Relaxed surfaces of Pd2BiTe3 (P21)

Miller indices refer to the conventional cell with roughly a = 6.7 Å, b = 6.7 Å, c = 6.7 Å, beta = 90.0°. A slab's termination, or an adsorbate's site, needn't be the most stable one. Unless it was free, the lattice is the bulk crystal's, which may come from another functional.

A (001) slab (4 Bi, 8 Pd and 12 Te atoms), relaxed in r2SCAN:
24
Lattice="6.6657 0 0 0 6.7338 0 0 0 26.1858" pbc="T T F"
Te 2.287 0.986 7.154
Te 0.763 4.461 7.25
Pd 3.11 3.408 8.095
Pd 6.613 0.114 8.215
Te 5.672 2.62 8.645
Bi 4.002 5.96 8.781
Bi 2.247 2.35 10.515
Te 0.633 5.814 10.68
Pd 6.405 3.254 11.381
Pd 3.126 6.603 11.434
Te 5.608 0.749 12.235
Te 3.914 4.082 12.227
Te 2.294 0.715 13.958
Te 0.599 4.116 13.951
Pd 3.081 3.236 14.752
Pd 6.468 6.621 14.804
Te 5.574 2.447 15.506
Bi 3.961 5.717 15.671
Bi 2.206 2.593 17.405
Te 0.536 5.987 17.541
Pd 6.261 3.481 17.971
Pd 3.098 0.041 18.09
Te 5.445 1.094 18.936
Te 3.921 4.352 19.032

A (010) slab (4 Bi, 8 Pd and 12 Te atoms), relaxed in r2SCAN with the first 12 atoms held:
24
Lattice="6.6941 0 0 -0.152 6.664 0 0 0 26.3034" pbc="T T F"
Te 0.813 0.858 10.62
Bi 5.823 4.211 10.597
Pd 5.004 0.035 11.495
Pd 1.638 3.332 11.465
Te 4.119 2.512 12.318
Te 2.358 5.812 12.34
Bi 0.719 2.453 13.964
Te 5.729 5.806 13.987
Pd 4.904 3.331 14.832
Pd 1.539 6.629 14.862
Te 4.184 0.852 15.707
Te 2.423 4.152 15.684
Bi 0.634 2.199 7.187
Te 5.755 5.568 7.216
Pd 4.919 3.165 8.16
Pd 1.391 6.489 8.228
Te 4.135 0.67 8.667
Te 2.364 3.993 8.765
Bi 5.791 4.017 17.495
Te 0.871 0.632 17.624
Pd 1.731 3.143 18.109
Pd 4.81 6.561 18.091
Te 2.546 5.495 19.068
Te 4.099 2.295 19.168

A (100) slab (4 Bi, 8 Pd and 12 Te atoms), relaxed in r2SCAN with the first 12 atoms held:
24
Lattice="6.6941 0 0 0 6.7338 0 0 0 26.1934" pbc="T T F"
Bi 0.567 4.242 10.541
Te 3.967 5.889 10.601
Pd 1.486 0.008 11.421
Pd 4.752 3.375 11.42
Te 2.271 2.522 12.24
Bi 5.671 0.875 12.299
Te 5.577 4.219 13.894
Te 2.206 5.866 13.9
Pd 1.387 3.344 14.717
Pd 4.7 6.711 14.787
Te 0.509 0.852 15.61
Te 3.88 2.5 15.604
Te 2.594 5.803 7.191
Te 5.945 4.252 7.267
Pd 1.684 3.37 8.122
Pd 5.021 6.642 8.178
Te 0.844 0.771 8.707
Te 4.198 2.492 8.745
Bi 0.714 4.207 17.406
Te 4.123 5.929 17.482
Pd 1.623 0.129 17.9
Pd 4.855 3.336 17.927
Bi 5.98 1.073 18.947
Te 2.455 2.467 19.039
